Relaxed structures from a DFT study of the reaction Si2H6(g) + H* → SiH3* + SiH4(g) (exchange with a surface group; the molecule's Si atom gives one of its own H atoms to the leaving group, and takes the surface's) at a surface Si atom on H-covered Si(001)-2×1, with one C atom just under the site

They can include metastable forms and reference structures, such as a clean host or a free molecule. Learned potentials proposed many of the starting structures, and made any amorphous part.

A slab (CH54Si113), relaxed in r2SCAN+rVV10 with the first 64 atoms held:
168
Lattice="15.3748 0 0 0 15.3748 0 0 0 27.5" pbc="T T F"
H 1.922 0.789 6
H 5.766 0.789 6
H 9.609 0.789 6
H 13.453 0.789 6
H 1.922 3.055 6
H 5.766 3.055 6
H 9.609 3.055 6
H 13.453 3.055 6
H 1.922 4.633 6
H 5.766 4.633 6
H 9.609 4.633 6
H 13.453 4.633 6
H 1.922 6.899 6
H 5.766 6.899 6
H 9.609 6.899 6
H 13.453 6.899 6
H 1.922 8.476 6
H 5.766 8.476 6
H 9.609 8.476 6
H 13.453 8.476 6
H 1.922 10.742 6
H 5.766 10.742 6
H 9.609 10.742 6
H 13.453 10.742 6
H 1.922 12.32 6
H 5.766 12.32 6
H 9.609 12.32 6
H 13.453 12.32 6
H 1.922 14.586 6
H 5.766 14.586 6
H 9.609 14.586 6
H 13.453 14.586 6
Si 1.922 1.922 6.968
Si 5.766 1.922 6.968
Si 9.609 1.922 6.968
Si 13.453 1.922 6.968
Si 1.922 5.766 6.968
Si 5.766 5.766 6.968
Si 9.609 5.766 6.968
Si 13.453 5.766 6.968
Si 1.922 9.609 6.968
Si 5.766 9.609 6.968
Si 9.609 9.609 6.968
Si 13.453 9.609 6.968
Si 1.922 13.453 6.968
Si 5.766 13.453 6.968
Si 9.609 13.453 6.968
Si 13.453 13.453 6.968
Si 0 1.922 8.327
Si 3.844 1.922 8.327
Si 7.687 1.922 8.327
Si 11.531 1.922 8.327
Si 0 5.766 8.327
Si 3.844 5.766 8.327
Si 7.687 5.766 8.327
Si 11.531 5.766 8.327
Si 0 9.609 8.327
Si 3.844 9.609 8.327
Si 7.687 9.609 8.327
Si 11.531 9.609 8.327
Si 0 13.453 8.327
Si 3.844 13.453 8.327
Si 7.687 13.453 8.327
Si 11.531 13.453 8.327
Si 11.559 0 9.688
Si 15.328 0.001 9.69
Si 7.655 3.836 9.665
Si 15.361 3.846 9.687
Si 3.903 3.857 9.695
Si 11.563 3.853 9.689
Si 3.903 7.675 9.696
Si 7.656 7.696 9.666
Si 11.563 7.677 9.691
Si 15.361 7.685 9.687
Si 3.864 11.533 9.679
Si 7.645 11.534 9.678
Si 11.556 11.531 9.688
Si 15.328 11.53 9.689
Si 3.864 15.372 9.678
Si 7.646 15.372 9.678
Si 9.59 3.854 10.947
Si 1.911 0.001 10.957
Si 1.949 3.852 10.964
Si 1.948 7.679 10.965
Si 9.59 7.676 10.951
Si 1.911 11.531 10.956
Si 9.595 11.538 10.955
Si 9.596 15.367 10.953
Si 13.438 0.008 11.146
Si 13.463 3.839 11.114
Si 5.809 3.871 11.144
Si 5.81 7.662 11.145
Si 13.464 7.69 11.117
Si 5.753 11.538 11.111
Si 13.437 11.526 11.142
Si 5.753 15.365 11.107
Si 9.583 1.924 12.246
Si 9.58 9.607 12.249
Si 1.916 1.924 12.27
Si 2.041 5.765 12.295
Si 9.452 5.763 12.289
Si 1.915 9.609 12.27
Si 1.907 13.453 12.273
Si 9.59 13.454 12.282
Si 5.745 1.915 12.484
Si 13.48 5.761 12.495
Si 5.744 9.614 12.492
Si 13.429 9.593 12.544
Si 5.752 13.453 12.521
Si 13.432 13.453 12.544
Si 13.432 1.942 12.55
Si 6.103 5.767 12.599
C 7.904 5.764 13.491
Si 7.753 2.024 13.712
Si 0.163 5.76 13.742
Si 11.399 5.762 13.674
Si 7.753 9.509 13.723
Si 0.11 1.934 13.774
Si 3.736 1.92 13.751
Si 11.367 1.956 13.77
Si 3.924 5.766 13.797
Si 0.103 9.601 13.768
Si 3.733 9.613 13.757
Si 11.369 9.58 13.766
Si 0.098 13.453 13.773
Si 3.723 13.452 13.762
Si 7.774 13.455 13.775
Si 11.393 13.454 13.787
Si 8.268 4.19 14.613
Si 8.288 7.338 14.601
Si 10.664 3.92 14.9
Si 10.678 7.612 14.892
Si 0.717 0.005 14.985
Si 3.126 0.003 14.979
Si 10.772 0.025 14.984
Si 8.364 0.074 14.973
Si 0.768 3.855 14.98
Si 3.183 3.85 14.98
Si 0.745 7.675 14.967
Si 3.152 7.681 14.968
Si 0.714 11.526 14.985
Si 3.123 11.529 14.983
Si 8.366 11.464 14.976
Si 10.774 11.509 14.985
H 7.622 4.396 15.941
H 7.678 7.109 15.943
H 5.846 9.256 16.223
H 11.037 3.944 16.345
H 11.04 7.588 16.341
H 0.188 0.006 16.381
H 3.665 0.005 16.371
H 11.294 0.036 16.383
H 7.832 0.063 16.368
H 3.69 3.787 16.383
H 0.244 3.871 16.379
H 0.229 7.66 16.369
H 3.608 7.748 16.39
H 0.182 11.523 16.381
H 3.661 11.529 16.376
H 7.834 11.49 16.37
H 11.297 11.497 16.383
H 5.515 5.852 16.622
Si 6.162 8.825 17.612
Si 5.701 6.544 17.922
H 7.601 9.102 17.859
H 5.357 9.658 18.544
H 6.832 5.893 18.635
H 4.466 6.361 18.728

A slab (CH54Si113), relaxed in r2SCAN+rVV10 with the first 64 atoms held:
168
Lattice="15.3748 0 0 0 15.3748 0 0 0 27.5" pbc="T T F"
H 1.922 0.789 6
H 5.766 0.789 6
H 9.609 0.789 6
H 13.453 0.789 6
H 1.922 3.055 6
H 5.766 3.055 6
H 9.609 3.055 6
H 13.453 3.055 6
H 1.922 4.633 6
H 5.766 4.633 6
H 9.609 4.633 6
H 13.453 4.633 6
H 1.922 6.899 6
H 5.766 6.899 6
H 9.609 6.899 6
H 13.453 6.899 6
H 1.922 8.476 6
H 5.766 8.476 6
H 9.609 8.476 6
H 13.453 8.476 6
H 1.922 10.742 6
H 5.766 10.742 6
H 9.609 10.742 6
H 13.453 10.742 6
H 1.922 12.32 6
H 5.766 12.32 6
H 9.609 12.32 6
H 13.453 12.32 6
H 1.922 14.586 6
H 5.766 14.586 6
H 9.609 14.586 6
H 13.453 14.586 6
Si 1.922 1.922 6.968
Si 5.766 1.922 6.968
Si 9.609 1.922 6.968
Si 13.453 1.922 6.968
Si 1.922 5.766 6.968
Si 5.766 5.766 6.968
Si 9.609 5.766 6.968
Si 13.453 5.766 6.968
Si 1.922 9.609 6.968
Si 5.766 9.609 6.968
Si 9.609 9.609 6.968
Si 13.453 9.609 6.968
Si 1.922 13.453 6.968
Si 5.766 13.453 6.968
Si 9.609 13.453 6.968
Si 13.453 13.453 6.968
Si 0 1.922 8.327
Si 3.844 1.922 8.327
Si 7.687 1.922 8.327
Si 11.531 1.922 8.327
Si 0 5.766 8.327
Si 3.844 5.766 8.327
Si 7.687 5.766 8.327
Si 11.531 5.766 8.327
Si 0 9.609 8.327
Si 3.844 9.609 8.327
Si 7.687 9.609 8.327
Si 11.531 9.609 8.327
Si 0 13.453 8.327
Si 3.844 13.453 8.327
Si 7.687 13.453 8.327
Si 11.531 13.453 8.327
Si 11.559 0 9.689
Si 15.327 0.002 9.69
Si 7.656 3.835 9.664
Si 15.359 3.846 9.687
Si 3.903 3.856 9.694
Si 11.563 3.853 9.69
Si 3.903 7.675 9.695
Si 7.657 7.696 9.665
Si 11.563 7.677 9.691
Si 15.359 7.685 9.688
Si 3.864 11.533 9.679
Si 7.646 11.533 9.678
Si 11.557 11.531 9.689
Si 15.328 11.529 9.69
Si 3.863 15.372 9.677
Si 7.647 15.372 9.677
Si 9.59 3.856 10.948
Si 1.911 0.001 10.957
Si 1.947 3.851 10.962
Si 1.947 7.68 10.964
Si 9.59 7.676 10.951
Si 1.911 11.529 10.958
Si 9.595 11.538 10.955
Si 9.597 15.368 10.954
Si 13.438 0.008 11.148
Si 13.463 3.84 11.117
Si 5.809 3.87 11.141
Si 5.81 7.663 11.142
Si 13.463 7.689 11.119
Si 5.753 11.538 11.109
Si 13.437 11.524 11.146
Si 5.753 15.365 11.105
Si 9.583 1.925 12.246
Si 9.581 9.607 12.249
Si 1.916 1.924 12.271
Si 2.039 5.765 12.291
Si 9.45 5.764 12.29
Si 1.917 9.607 12.274
Si 1.906 13.453 12.271
Si 9.591 13.454 12.282
Si 5.745 1.914 12.481
Si 13.479 5.763 12.501
Si 5.745 9.615 12.489
Si 5.754 13.453 12.517
Si 13.432 13.453 12.546
Si 13.431 1.943 12.553
Si 6.103 5.767 12.591
Si 13.43 9.59 12.55
C 7.901 5.765 13.489
Si 7.751 2.024 13.711
Si 0.166 5.761 13.745
Si 11.394 5.764 13.68
Si 7.752 9.508 13.721
Si 0.111 1.935 13.776
Si 3.738 1.919 13.751
Si 11.365 1.958 13.772
Si 3.925 5.765 13.782
Si 0.107 9.598 13.774
Si 3.737 9.608 13.759
Si 11.366 9.577 13.771
Si 0.099 13.452 13.775
Si 3.724 13.454 13.755
Si 7.774 13.455 13.774
Si 11.392 13.454 13.788
Si 8.26 4.192 14.611
Si 8.27 7.336 14.609
Si 10.657 3.921 14.903
Si 10.664 7.611 14.899
Si 0.718 0.004 14.986
Si 3.128 0.002 14.978
Si 10.771 0.025 14.985
Si 8.363 0.075 14.973
Si 0.773 3.855 14.982
Si 3.189 3.854 14.975
Si 0.758 7.673 14.974
Si 3.168 7.672 14.971
Si 0.718 11.526 14.988
Si 3.126 11.531 14.974
Si 8.365 11.463 14.974
Si 10.772 11.509 14.985
H 7.602 4.4 15.935
H 7.63 7.113 15.937
H 5.858 9.354 16.247
H 11.028 3.944 16.349
H 11.032 7.588 16.346
H 0.191 0.005 16.383
H 3.668 0 16.37
H 11.291 0.036 16.384
H 7.83 0.063 16.367
H 3.706 3.804 16.376
H 0.251 3.872 16.381
H 0.24 7.656 16.375
H 3.648 7.709 16.384
H 0.192 11.524 16.385
H 3.672 11.547 16.364
H 7.834 11.49 16.368
H 11.294 11.498 16.384
Si 5.99 8.993 17.685
H 5.812 7.526 17.827
H 7.365 9.344 18.126
H 3.026 9.809 18.506
H 4.607 11.59 18.905
Si 4.4 10.122 18.975
H 4.525 9.694 20.393

A slab (CH54Si113), relaxed in r2SCAN+rVV10 with the first 64 atoms held:
168
Lattice="15.3748 0 0 0 15.3748 0 0 0 27.5" pbc="T T F"
H 1.922 0.789 6
H 5.766 0.789 6
H 9.609 0.789 6
H 13.453 0.789 6
H 1.922 3.055 6
H 5.766 3.055 6
H 9.609 3.055 6
H 13.453 3.055 6
H 1.922 4.633 6
H 5.766 4.633 6
H 9.609 4.633 6
H 13.453 4.633 6
H 1.922 6.899 6
H 5.766 6.899 6
H 9.609 6.899 6
H 13.453 6.899 6
H 1.922 8.476 6
H 5.766 8.476 6
H 9.609 8.476 6
H 13.453 8.476 6
H 1.922 10.742 6
H 5.766 10.742 6
H 9.609 10.742 6
H 13.453 10.742 6
H 1.922 12.32 6
H 5.766 12.32 6
H 9.609 12.32 6
H 13.453 12.32 6
H 1.922 14.586 6
H 5.766 14.586 6
H 9.609 14.586 6
H 13.453 14.586 6
Si 1.922 1.922 6.968
Si 5.766 1.922 6.968
Si 9.609 1.922 6.968
Si 13.453 1.922 6.968
Si 1.922 5.766 6.968
Si 5.766 5.766 6.968
Si 9.609 5.766 6.968
Si 13.453 5.766 6.968
Si 1.922 9.609 6.968
Si 5.766 9.609 6.968
Si 9.609 9.609 6.968
Si 13.453 9.609 6.968
Si 1.922 13.453 6.968
Si 5.766 13.453 6.968
Si 9.609 13.453 6.968
Si 13.453 13.453 6.968
Si 0 1.922 8.327
Si 3.844 1.922 8.327
Si 7.687 1.922 8.327
Si 11.531 1.922 8.327
Si 0 5.766 8.327
Si 3.844 5.766 8.327
Si 7.687 5.766 8.327
Si 11.531 5.766 8.327
Si 0 9.609 8.327
Si 3.844 9.609 8.327
Si 7.687 9.609 8.327
Si 11.531 9.609 8.327
Si 0 13.453 8.327
Si 3.844 13.453 8.327
Si 7.687 13.453 8.327
Si 11.531 13.453 8.327
Si 11.56 0 9.688
Si 15.327 0.001 9.691
Si 7.656 3.835 9.663
Si 15.36 3.846 9.687
Si 3.902 3.856 9.694
Si 11.564 3.854 9.691
Si 3.902 7.675 9.694
Si 7.657 7.696 9.664
Si 11.563 7.678 9.692
Si 15.358 7.685 9.688
Si 3.863 11.533 9.678
Si 7.647 11.533 9.678
Si 11.558 11.53 9.69
Si 15.326 11.529 9.691
Si 3.862 15.372 9.677
Si 7.647 15.372 9.676
Si 9.59 3.856 10.947
Si 1.911 0.001 10.957
Si 1.947 3.851 10.963
Si 1.947 7.679 10.963
Si 9.589 7.677 10.952
Si 1.911 11.53 10.958
Si 9.596 11.537 10.958
Si 9.597 15.369 10.951
Si 13.438 0.008 11.148
Si 13.465 3.841 11.118
Si 5.809 3.87 11.139
Si 5.81 7.663 11.14
Si 13.463 7.69 11.121
Si 5.753 11.54 11.107
Si 13.437 11.521 11.15
Si 5.751 15.366 11.103
Si 9.584 1.925 12.244
Si 1.916 1.924 12.271
Si 2.041 5.765 12.291
Si 9.448 5.764 12.289
Si 1.915 9.607 12.271
Si 9.579 9.605 12.255
Si 1.906 13.453 12.273
Si 9.591 13.456 12.279
Si 5.745 1.915 12.48
Si 13.483 5.764 12.503
Si 5.747 9.616 12.485
Si 5.75 13.455 12.514
Si 13.431 13.452 12.548
Si 13.431 1.943 12.553
Si 6.104 5.766 12.59
Si 13.429 9.588 12.558
C 7.899 5.765 13.488
Si 3.739 1.919 13.749
Si 7.751 2.024 13.708
Si 11.394 5.761 13.674
Si 7.749 9.508 13.725
Si 0.111 1.936 13.777
Si 11.365 1.956 13.772
Si 0.172 5.765 13.75
Si 3.927 5.765 13.78
Si 0.111 9.595 13.779
Si 3.738 9.611 13.75
Si 11.362 9.571 13.781
Si 0.099 13.452 13.775
Si 3.724 13.453 13.758
Si 7.771 13.462 13.766
Si 11.389 13.453 13.789
Si 8.26 4.191 14.609
Si 8.261 7.331 14.618
Si 10.657 3.92 14.9
Si 10.663 7.598 14.904
Si 0.719 0.005 14.986
Si 3.128 0.003 14.977
Si 10.768 0.024 14.985
Si 8.361 0.076 14.97
Si 0.776 3.855 14.982
Si 3.191 3.854 14.974
Si 0.776 7.674 14.983
Si 3.191 7.676 14.974
Si 0.719 11.526 14.987
Si 3.128 11.528 14.978
Si 8.351 11.474 14.97
Si 10.76 11.509 14.986
H 7.603 4.398 15.933
H 7.595 7.107 15.934
H 11.028 3.946 16.346
H 11.064 7.556 16.342
H 0.191 0.006 16.383
H 3.668 0.003 16.369
H 11.288 0.034 16.385
H 7.825 0.062 16.364
H 3.71 3.803 16.373
H 0.255 3.871 16.382
H 0.255 7.658 16.383
H 3.71 7.727 16.374
H 0.191 11.525 16.384
H 3.669 11.529 16.37
H 7.805 11.519 16.359
H 11.284 11.505 16.384
H 8.973 9.248 16.865
Si 9.012 9.069 18.34
H 9.135 7.617 18.626
H 12.088 9.81 18.618
H 7.728 9.565 18.898
H 10.648 11.705 19.03
Si 10.815 10.246 19.247
H 10.893 9.99 20.708

A slab (CH50Si112), relaxed in r2SCAN+rVV10 with the first 64 atoms held:
163
Lattice="15.3748 0 0 0 15.3748 0 0 0 27.5" pbc="T T F"
H 1.922 0.789 6
H 5.766 0.789 6
H 9.609 0.789 6
H 13.453 0.789 6
H 1.922 3.055 6
H 5.766 3.055 6
H 9.609 3.055 6
H 13.453 3.055 6
H 1.922 4.633 6
H 5.766 4.633 6
H 9.609 4.633 6
H 13.453 4.633 6
H 1.922 6.899 6
H 5.766 6.899 6
H 9.609 6.899 6
H 13.453 6.899 6
H 1.922 8.476 6
H 5.766 8.476 6
H 9.609 8.476 6
H 13.453 8.476 6
H 1.922 10.742 6
H 5.766 10.742 6
H 9.609 10.742 6
H 13.453 10.742 6
H 1.922 12.32 6
H 5.766 12.32 6
H 9.609 12.32 6
H 13.453 12.32 6
H 1.922 14.586 6
H 5.766 14.586 6
H 9.609 14.586 6
H 13.453 14.586 6
Si 1.922 1.922 6.968
Si 5.766 1.922 6.968
Si 9.609 1.922 6.968
Si 13.453 1.922 6.968
Si 1.922 5.766 6.968
Si 5.766 5.766 6.968
Si 9.609 5.766 6.968
Si 13.453 5.766 6.968
Si 1.922 9.609 6.968
Si 5.766 9.609 6.968
Si 9.609 9.609 6.968
Si 13.453 9.609 6.968
Si 1.922 13.453 6.968
Si 5.766 13.453 6.968
Si 9.609 13.453 6.968
Si 13.453 13.453 6.968
Si 0 1.922 8.327
Si 3.844 1.922 8.327
Si 7.687 1.922 8.327
Si 11.531 1.922 8.327
Si 0 5.766 8.327
Si 3.844 5.766 8.327
Si 7.687 5.766 8.327
Si 11.531 5.766 8.327
Si 0 9.609 8.327
Si 3.844 9.609 8.327
Si 7.687 9.609 8.327
Si 11.531 9.609 8.327
Si 0 13.453 8.327
Si 3.844 13.453 8.327
Si 7.687 13.453 8.327
Si 11.531 13.453 8.327
Si 11.559 -0.001 9.689
Si 15.328 0.001 9.691
Si 7.655 3.836 9.666
Si 15.358 3.846 9.687
Si 3.901 3.857 9.695
Si 11.559 3.854 9.692
Si 3.902 7.674 9.695
Si 7.656 7.696 9.665
Si 11.562 7.676 9.691
Si 15.359 7.684 9.688
Si 3.865 11.534 9.678
Si 7.647 11.534 9.678
Si 11.563 11.533 9.685
Si 15.33 11.529 9.691
Si 3.863 15.372 9.677
Si 7.647 15.372 9.677
Si 9.602 11.547 10.946
Si 1.911 0 10.958
Si 1.946 3.851 10.963
Si 9.586 3.861 10.955
Si 1.947 7.679 10.965
Si 9.589 7.676 10.951
Si 1.914 11.529 10.959
Si 9.597 15.368 10.953
Si 13.438 0.008 11.147
Si 13.46 3.84 11.117
Si 5.808 3.869 11.143
Si 5.809 7.661 11.143
Si 13.462 7.689 11.119
Si 5.753 11.538 11.109
Si 13.439 11.524 11.145
Si 5.752 15.363 11.105
Si 9.584 1.924 12.243
Si 9.597 9.616 12.231
Si 1.916 1.923 12.271
Si 2.036 5.764 12.292
Si 9.44 5.771 12.304
Si 1.921 9.606 12.275
Si 1.908 13.452 12.273
Si 9.591 13.455 12.283
Si 5.743 1.912 12.48
Si 13.474 5.763 12.501
Si 5.747 9.613 12.487
Si 13.432 9.59 12.548
Si 5.753 13.451 12.52
Si 13.432 13.453 12.546
Si 13.431 1.942 12.552
Si 6.096 5.766 12.598
C 7.888 5.763 13.507
Si 7.752 2.015 13.705
Si 0.162 5.76 13.745
Si 11.389 5.765 13.684
Si 7.772 9.511 13.688
Si 0.11 1.934 13.776
Si 3.737 1.918 13.751
Si 11.365 1.955 13.771
Si 3.918 5.766 13.787
Si 0.108 9.598 13.771
Si 3.739 9.607 13.763
Si 11.368 9.578 13.767
Si 7.774 13.45 13.777
Si 0.099 13.451 13.774
Si 3.724 13.451 13.761
Si 11.392 13.453 13.789
Si 8.26 4.178 14.611
Si 8.258 7.349 14.627
Si 10.656 3.918 14.903
Si 10.657 7.615 14.898
Si 0.718 0.003 14.986
Si 3.127 0.001 14.979
Si 10.77 0.024 14.985
Si 8.363 0.071 14.973
Si 0.771 3.854 14.982
Si 3.186 3.852 14.977
Si 0.754 7.673 14.973
Si 3.163 7.673 14.979
Si 0.717 11.524 14.986
Si 3.127 11.527 14.982
Si 8.364 11.452 14.97
Si 10.771 11.507 14.985
H 7.606 4.356 15.938
H 11.025 3.939 16.35
H 11.031 7.6 16.344
H 0.189 0.005 16.383
H 3.666 0.003 16.371
H 11.291 0.036 16.385
H 7.829 0.064 16.367
H 3.703 3.802 16.378
H 0.248 3.87 16.381
H 0.232 7.658 16.372
H 3.636 7.713 16.393
H 0.187 11.522 16.382
H 3.664 11.532 16.376
H 7.825 11.454 16.362
H 11.294 11.494 16.384
H 5.978 8.3 16.588
Si 7.221 7.496 16.731
H 6.881 6.216 17.401
H 8.155 8.263 17.597
